Relaxed structures: P42/mnm GeO2(110) on P42/ncm AuBr(001)

2 cells of GeO2(110) on 2 of AuBr(001), with [1-10] along [110]; the film is strained by +2.9% and −4.9% in the plane and −0.8% along its normal. The learned potential PET-MAD placed the film on the substrate, for up to three pairs of terminations. DFT then relaxed up to 6 Å on each side of the interface, with the rest of the substrate held and the rest of the film rigid, and the same atoms of each slab alone.

The interface (12 Au, 12 Br, 24 Ge and 48 O atoms), relaxed in r2SCAN+rVV10:
96
Lattice="4.1836 4.1836 0 -4.1836 4.1836 0 0 0 50.4" pbc="T T F"
Br 0.002 2.089 6.688
Br 0.002 6.273 6.688
Au -1.042 3.131 8.683
Au -3.136 5.225 8.681
Au 1.048 5.225 8.681
Au -1.042 7.314 8.683
Br -2.089 4.176 10.667
Br 2.095 4.176 10.667
Br 0 2.092 12.969
Br 0 6.276 12.969
Au -1.046 1.046 14.955
Au -3.138 3.138 14.955
Au 1.046 3.138 14.955
Au -1.046 5.23 14.955
Br -2.092 4.184 16.942
Br 2.092 4.184 16.942
Br 0.026 2.092 19.243
Br 0.025 6.275 19.246
Au -1.008 3.148 21.227
Au -3.103 5.237 21.228
Au 1.076 5.232 21.231
Au -1.019 7.322 21.231
Br -2.073 4.172 23.21
Br 2.152 4.214 23.214
O -1.985 2.059 25.727
O -4.08 4.146 25.727
Ge -0.94 1.012 26.769
O 0.369 2.317 26.846
Ge -3.033 3.102 26.769
O 1.938 3.887 26.85
O -0.155 5.977 26.844
O -1.725 4.408 26.852
Ge 0.106 4.146 27.139
Ge -1.985 6.239 27.14
O -1.985 2.054 28.174
O -4.077 4.146 28.174
O 0.107 4.147 28.911
O -1.984 6.239 28.912
Ge -1.984 2.055 30.021
Ge -4.075 4.146 30.021
O -0.115 1.832 30.088
O -2.207 3.923 30.088
O 2.423 4.37 30.089
O 0.331 6.461 30.088
Ge 1.154 3.101 30.152
Ge -0.938 5.192 30.152
O 0.108 4.147 31.3
O -1.984 6.239 31.3
O -1.984 2.055 31.963
O -4.076 4.147 31.963
Ge -0.938 1.009 33.174
O 0.339 2.284 33.173
Ge -3.03 3.101 33.174
O 1.968 3.918 33.173
Ge 0.108 4.146 33.174
O -1.752 4.376 33.173
O -0.124 6.01 33.173
Ge -1.984 6.238 33.174
O -1.984 2.055 34.385
O -4.076 4.147 34.385
O 0.108 4.147 35.048
O -1.984 6.239 35.048
O -0.124 1.826 36.257
Ge -1.984 2.054 36.259
Ge 1.154 3.101 36.259
O -2.215 3.918 36.257
Ge -4.075 4.146 36.259
O 2.431 4.376 36.258
Ge -0.938 5.193 36.259
O 0.339 6.467 36.258
O 0.108 4.147 37.47
O -1.984 6.239 37.47
O -1.984 2.055 38.133
O -4.076 4.147 38.133
Ge -0.938 1.008 39.277
O 0.33 2.276 39.34
Ge -3.03 3.1 39.277
O 1.978 3.923 39.346
O -1.762 4.368 39.34
O -0.114 6.015 39.346
Ge 0.107 4.144 39.408
Ge -1.984 6.236 39.408
O -1.983 2.055 40.519
O -4.075 4.147 40.519
O 0.103 4.139 41.259
O -1.989 6.231 41.259
Ge -1.982 2.052 42.289
Ge -4.074 4.144 42.289
O -0.156 1.787 42.61
O -2.248 3.879 42.61
O 2.464 4.408 42.593
O 0.372 6.5 42.593
Ge 1.154 3.099 42.662
Ge -0.938 5.19 42.662
O 0.111 4.147 43.707
O -1.981 6.239 43.707

The strained slab of P42/mnm GeO2(110) alone (24 Ge and 48 O atoms), relaxed in r2SCAN+rVV10:
72
Lattice="4.1836 4.1836 0 -4.1836 4.1836 0 0 0 32" pbc="T T F"
O -1.978 2.058 7
O -4.07 4.149 7
Ge -0.934 1.01 8.036
Ge -3.026 3.102 8.036
O 0.372 2.317 8.138
O 1.941 3.886 8.127
O -1.719 4.409 8.138
O -0.15 5.978 8.127
Ge 0.112 4.148 8.428
Ge -1.98 6.24 8.427
O -1.982 2.054 9.452
O -4.074 4.146 9.452
O 0.113 4.149 10.197
O -1.979 6.241 10.197
Ge -1.98 2.056 11.297
Ge -4.072 4.148 11.297
O -0.111 1.834 11.372
Ge 1.158 3.103 11.437
O -2.203 3.926 11.372
O 2.427 4.371 11.374
Ge -0.934 5.194 11.437
O 0.335 6.463 11.374
O 0.112 4.149 12.583
O -1.98 6.24 12.583
O -1.98 2.057 13.247
O -4.072 4.149 13.247
Ge -0.934 1.011 14.457
O 0.343 2.286 14.457
Ge -3.026 3.103 14.457
O 1.972 3.92 14.456
Ge 0.112 4.148 14.457
O -1.748 4.377 14.457
O -0.119 6.012 14.456
Ge -1.98 6.239 14.457
O -1.98 2.057 15.668
O -4.071 4.149 15.668
O 0.112 4.149 16.332
O -1.98 6.24 16.332
O -0.119 1.828 17.541
Ge -1.98 2.056 17.542
Ge 1.158 3.103 17.542
O -2.211 3.92 17.541
Ge -4.071 4.148 17.542
O 2.435 4.377 17.542
Ge -0.934 5.194 17.542
O 0.343 6.469 17.542
O 0.112 4.149 18.753
O -1.98 6.24 18.753
O -1.98 2.057 19.416
O -4.072 4.149 19.416
Ge -0.934 1.01 20.56
O 0.334 2.278 20.624
Ge -3.026 3.101 20.56
O 1.982 3.925 20.629
O -1.758 4.37 20.624
O -0.11 6.017 20.629
Ge 0.111 4.146 20.691
Ge -1.98 6.238 20.691
O -1.979 2.057 21.802
O -4.071 4.149 21.802
O 0.107 4.141 22.542
O -1.985 6.233 22.542
Ge -1.978 2.054 23.572
Ge -4.07 4.146 23.572
O -0.152 1.789 23.893
Ge 1.158 3.1 23.946
O -2.244 3.881 23.893
O 2.468 4.41 23.876
Ge -0.934 5.192 23.946
O 0.376 6.502 23.876
O 0.115 4.149 24.991
O -1.977 6.241 24.991
